Relaxed structures: CuF3

One point defect at a time was put into CuF3: F vacancy; Cu vacancy; O interstitial. The perfect cell has 24 atoms. Its lattice was held, and the atoms relaxed.

CuF3 (P6322), relaxed in r2SCAN:
{"group": "P6_322", "cell": {"a": 4.692, "c": 4.453}, "sites": [["Cu", "2c", "1/3", "2/3", 0.25], ["F", "6g", 0, 0.3538, 0.5]]}

CuF3 (P6322), relaxed in PBEsol:
{"group": "P6_322", "cell": {"a": 4.705, "c": 4.456}, "sites": [["Cu", "2c", "1/3", "2/3", 0.25], ["F", "6g", 0, 0.3524, 0.5]]}

A neutral F vacancy in CuF3 (P6322), 24-atom cell, spin-polarized, relaxed in r2SCAN:
23
Lattice="4.6918 0 4.4532 -2.3459 4.0632 4.4532 -2.3459 -4.0632 4.4532" pbc="T T T"
F -0.86 -1.254 2.118
F 1.724 -0.001 2.126
F -0.805 1.409 2.227
F 3.067 0.002 4.397
F 0.853 1.412 4.426
F -1.527 -2.667 4.462
F 0.758 -1.448 4.454
F -1.627 0 4.485
F -1.439 2.623 4.47
Cu 2.334 -1.312 5.532
Cu -2.356 -1.345 5.59
Cu 0.015 2.545 5.646
F 1.55 -2.645 6.627
F -0.828 -1.384 6.71
F 1.596 0.033 6.665
F 1.556 2.631 6.686
F -3.059 0.001 6.779
F -0.917 1.349 6.803
Cu 0.032 -2.711 7.752
Cu 2.368 1.343 7.808
Cu -2.412 1.407 7.801
F 0.814 -1.404 8.901
F 0.817 1.415 8.906

A neutral F vacancy in CuF3 (P6322), 24-atom cell, spin-polarized, relaxed in PBEsol:
23
Lattice="4.7047 0 4.4564 -2.3524 4.0744 4.4564 -2.3524 -4.0744 4.4564" pbc="T T T"
F -0.872 -1.268 2.128
F 1.726 -0.018 2.124
F -0.809 1.426 2.229
F -1.504 -2.681 4.448
F 0.754 -1.444 4.448
F 3.061 -0.001 4.401
F 0.852 1.431 4.44
F -1.64 0.001 4.492
F -1.429 2.627 4.489
Cu 2.334 -1.323 5.532
Cu -2.36 -1.344 5.594
Cu 0.022 2.57 5.639
F 1.544 -2.656 6.616
F -0.83 -1.398 6.71
F 1.607 0.027 6.663
F 1.548 2.64 6.678
F -3.067 0.018 6.809
F -0.925 1.332 6.835
Cu 0.027 -2.719 7.756
Cu 2.373 1.347 7.811
Cu -2.413 1.42 7.804
F 0.831 -1.418 8.905
F 0.826 1.428 8.915

A neutral Cu vacancy in CuF3 (P6322), 24-atom cell, spin-polarized, relaxed in r2SCAN:
{"group": "R32", "cell": {"a": 8.126, "c": 13.359}, "sites": [["Cu", "6c", 0, 0, 0.1667], ["Cu", "9d", 0, 0.3293, 0], ["F", "18f", 0.0955, 0.2319, 0.4082], ["F", "18f", 0.1034, 0.2194, 0.0809], ["F", "18f", 0.1079, 0.219, 0.7527]]}

A neutral Cu vacancy in CuF3 (P6322), 24-atom cell, spin-polarized, relaxed in PBEsol:
{"group": "R32", "cell": {"a": 8.149, "c": 13.369}, "sites": [["Cu", "6c", 0, 0, 0.1656], ["Cu", "9d", 0, 0.3287, 0], ["F", "18f", 0.0938, 0.2305, 0.4088], ["F", "18f", 0.1043, 0.2196, 0.0806], ["F", "18f", 0.105, 0.2173, 0.7528]]}

A neutral O interstitial in CuF3 (P6322), 24-atom cell, spin-polarized, relaxed in r2SCAN:
25
Lattice="4.6918 0 4.4532 -2.3459 4.0632 4.4532 -2.3459 -4.0632 4.4532" pbc="T T T"
F -0.734 -1.324 2.15
F 1.659 0.02 2.221
F -0.807 1.455 2.21
O -1.525 -2.326 4.292
F 2.928 -0.012 4.425
F 0.832 -1.364 4.472
F -1.617 0.021 4.455
F 0.841 1.436 4.455
F -1.451 2.46 4.493
F -1.933 -3.596 4.578
Cu 2.354 -1.356 5.577
Cu -2.384 -1.235 5.616
Cu 0.074 2.73 5.578
F 1.53 -2.643 6.689
F -0.825 -1.36 6.687
F 1.627 -0.008 6.681
F -3.078 0.126 6.725
F -0.675 1.416 6.685
F 1.596 2.698 6.699
Cu -2.245 1.452 7.748
Cu -0.012 -2.666 7.784
Cu 2.352 1.335 7.774
F 0.789 -1.37 8.924
F -1.642 0.06 8.905
F 0.827 1.418 8.906

A neutral O interstitial in CuF3 (P6322), 24-atom cell, spin-polarized, relaxed in PBEsol:
25
Lattice="4.7047 0 4.4564 -2.3524 4.0744 4.4564 -2.3524 -4.0744 4.4564" pbc="T T T"
F -0.744 -1.33 2.166
F 1.668 0.023 2.216
F -0.805 1.472 2.211
O -1.528 -2.344 4.3
F 2.928 -0.012 4.431
F 0.831 -1.385 4.472
F -1.626 0.017 4.456
F 0.85 1.45 4.458
F -1.449 2.467 4.497
F -1.951 -3.608 4.581
Cu 2.357 -1.357 5.585
Cu -2.384 -1.237 5.618
Cu 0.076 2.737 5.586
F 1.536 -2.648 6.699
F -0.824 -1.365 6.682
F 1.629 -0.002 6.683
F -3.085 0.127 6.724
F -0.682 1.416 6.694
F 1.603 2.705 6.706
Cu -0.011 -2.671 7.788
Cu 2.359 1.342 7.779
Cu -2.252 1.451 7.751
F 0.803 -1.377 8.928
F -1.658 0.055 8.909
F 0.835 1.435 8.916
